Relaxed structures: RuAs3

Films of RuAs3 with (001) faces were cut to different thicknesses. Each has the bulk's composition, and bare surfaces. The in-plane lattice was held at the bulk's, and all atoms relaxed.

RuAs3 (P-1), relaxed in r2SCAN (VASP):
{"group": "P-1", "cell": {"a": 6.222, "b": 6.33, "c": 8.641, "alpha": 111.36, "beta": 97.18, "gamma": 106.86}, "sites": [["As", "2i", 0.1461, 0.3672, 0.154], ["As", "2i", 0.1749, 0.0606, 0.7265], ["As", "2i", 0.1888, 0.5028, 0.5658], ["As", "2i", 0.3028, 0.4812, 0.9426], ["As", "2i", 0.3313, 0.0845, 0.1796], ["As", "2i", 0.3527, 0.7392, 0.4154], ["Ru", "2i", 0.2215, 0.088, 0.4585], ["Ru", "2i", 0.2783, 0.8077, 0.8712]]}

RuAs3 (P-1), relaxed in PBEsol (GPAW):
{"group": "P-1", "cell": {"a": 6.186, "b": 6.301, "c": 8.6, "alpha": 111.46, "beta": 96.99, "gamma": 107.08}, "sites": [["As", "2i", 0.1432, 0.3642, 0.1539], ["As", "2i", 0.1761, 0.0579, 0.7268], ["As", "2i", 0.1891, 0.5003, 0.5673], ["As", "2i", 0.3023, 0.4825, 0.9423], ["As", "2i", 0.3304, 0.0817, 0.1816], ["As", "2i", 0.3533, 0.7407, 0.4159], ["Ru", "2i", 0.2206, 0.0876, 0.4582], ["Ru", "2i", 0.2793, 0.809, 0.8716]]}

The (001) surface of RuAs3 (P-1), 3.9 Å film, relaxed in r2SCAN (VASP):
8
Lattice="6.2224 0.0133 0 -1.8485 6.054 0 0 0 16.5077" pbc="T T F"
As 1.019 0.993 6.628
As 4.049 2.829 7.439
As 0.714 4.911 7.658
Ru 1.709 2.617 8.121
Ru 5.575 1.032 8.387
As 4.721 4.792 8.85
As 3.234 0.82 9.068
As 0.042 2.643 9.88

The (001) surface of RuAs3 (P-1), 3.9 Å film, relaxed in PBEsol (GPAW):
8
Lattice="6.186 0.0001 0 -1.8504 6.0228 0 0 0 16.5077" pbc="T T F"
As 1.041 0.901 6.654
As 4.026 2.775 7.426
As 0.747 4.861 7.686
Ru 1.68 2.594 8.113
Ru 5.554 1.019 8.394
As 4.636 4.775 8.822
As 3.207 0.838 9.082
As 0.006 2.711 9.854

The (001) surface of RuAs3 (P-1), 11.6 Å film, relaxed in r2SCAN (VASP):
24
Lattice="6.2224 0.0133 0 -1.8485 6.054 0 0 0 24.2417" pbc="T T F"
As 1.08 1.174 6.618
As 0.626 4.684 7.525
As 3.938 2.948 7.585
Ru 5.476 1.128 8.096
Ru 1.757 2.477 8.48
As 4.696 4.983 8.711
As 3.232 0.492 8.842
As -0.174 2.293 10.029
As 2.779 3.494 10.706
As 1.105 5.286 10.909
Ru -1.157 4.319 11.138
As 0.019 0.499 11.703
As 3.952 0.719 12.539
Ru 3.279 2.953 13.103
As 1.017 1.986 13.333
As -0.656 3.778 13.535
As 2.296 4.979 14.213
As 0.739 0.726 15.4
As 3.649 2.303 15.531
Ru 0.365 4.795 15.761
Ru 4.717 0.103 16.146
As 1.496 2.587 16.717
As 4.406 4.337 16.657
As 2.891 0.044 17.624

The (001) surface of RuAs3 (P-1), 11.6 Å film, relaxed in PBEsol (GPAW):
24
Lattice="6.186 0.0001 0 -1.8504 6.0228 0 0 0 24.2417" pbc="T T F"
As 1.13 1.068 6.657
As 0.621 4.598 7.54
As 3.939 2.889 7.579
Ru 5.474 1.087 8.117
Ru 1.755 2.453 8.499
As 3.23 0.476 8.843
As 4.658 4.938 8.75
As -0.172 2.295 10.044
As 2.759 3.438 10.686
As 1.081 5.233 10.913
Ru -1.157 4.285 11.152
As 0.025 0.485 11.706
As 3.92 0.717 12.535
Ru 3.251 2.94 13.089
As 1.014 1.992 13.329
As -0.665 3.787 13.556
As 2.266 4.93 14.198
As 0.715 0.727 15.399
As 3.623 2.288 15.491
Ru 0.339 4.772 15.743
Ru 4.657 0.116 16.125
As 1.473 2.628 16.702
As 4.341 4.336 16.663
As 2.815 0.134 17.585

The (001) surface of RuAs3 (P-1), 19.3 Å film, relaxed in r2SCAN (VASP):
40
Lattice="6.2224 0.0133 0 -1.8485 6.054 0 0 0 31.9758" pbc="T T F"
As 1.073 1.186 6.59
As 3.93 2.961 7.546
As 0.619 4.698 7.506
Ru 5.466 1.141 8.066
Ru 1.746 2.492 8.447
As 4.683 4.989 8.685
As 3.222 0.508 8.821
As -0.183 2.307 9.996
As 2.769 3.509 10.696
As 1.096 5.297 10.891
Ru -1.168 4.331 11.118
As 0.005 0.511 11.657
As 3.952 0.718 12.524
Ru 3.275 2.954 13.102
As 0.989 1.977 13.304
As -0.659 3.782 13.505
As 2.321 5.008 14.22
As 0.672 0.67 15.336
As 3.613 2.206 15.471
Ru 0.332 4.768 15.669
Ru 4.7 0.085 16.307
As 1.418 2.648 16.505
As 4.36 4.184 16.64
As 0.862 5.9 17.756
As 5.691 1.072 18.47
As 4.043 2.877 18.672
Ru 1.757 1.9 18.874
As 1.079 4.136 19.452
As -1.196 4.33 20.319
Ru -0.022 0.509 20.858
As 2.087 5.611 21.085
As 2.263 1.345 21.28
As 5.215 2.547 21.98
As 1.809 4.346 23.154
As -1.499 5.919 23.29
Ru 3.286 2.362 23.528
Ru -0.434 3.713 23.91
As 1.101 1.893 24.43
As 4.413 0.156 24.47
As 3.959 3.668 25.386

The (001) surface of RuAs3 (P-1), 19.3 Å film, relaxed in PBEsol (GPAW):
40
Lattice="6.186 0.0001 0 -1.8504 6.0228 0 0 0 31.9758" pbc="T T F"
As 1.141 1.061 6.654
As 3.944 2.887 7.545
As 0.624 4.598 7.544
Ru 5.478 1.085 8.104
Ru 1.758 2.456 8.489
As 4.651 4.926 8.744
As 3.232 0.483 8.842
As -0.171 2.297 10.026
As 2.759 3.441 10.697
As 1.082 5.233 10.914
Ru -1.159 4.284 11.152
As 0.025 0.487 11.675
As 3.934 0.707 12.537
Ru 3.258 2.927 13.112
As 0.998 1.973 13.317
As -0.655 3.776 13.537
As 2.312 4.952 14.224
As 0.668 0.656 15.344
As 3.593 2.164 15.46
Ru 0.326 4.74 15.671
Ru 4.666 0.075 16.305
As 1.4 2.651 16.516
As 4.324 4.159 16.632
As 0.83 5.886 17.752
As 5.647 1.039 18.439
As 3.994 2.842 18.659
Ru 1.734 1.888 18.864
As 1.058 4.108 19.439
As -1.219 4.328 20.3
Ru -0.035 0.531 20.824
As 2.06 5.605 21.061
As 2.233 1.374 21.279
As 5.163 2.518 21.95
As 1.76 4.333 23.134
As -1.509 5.912 23.232
Ru 3.234 2.359 23.487
Ru -0.486 3.731 23.872
As 4.368 0.217 24.432
As 1.048 1.928 24.431
As 3.851 3.754 25.322
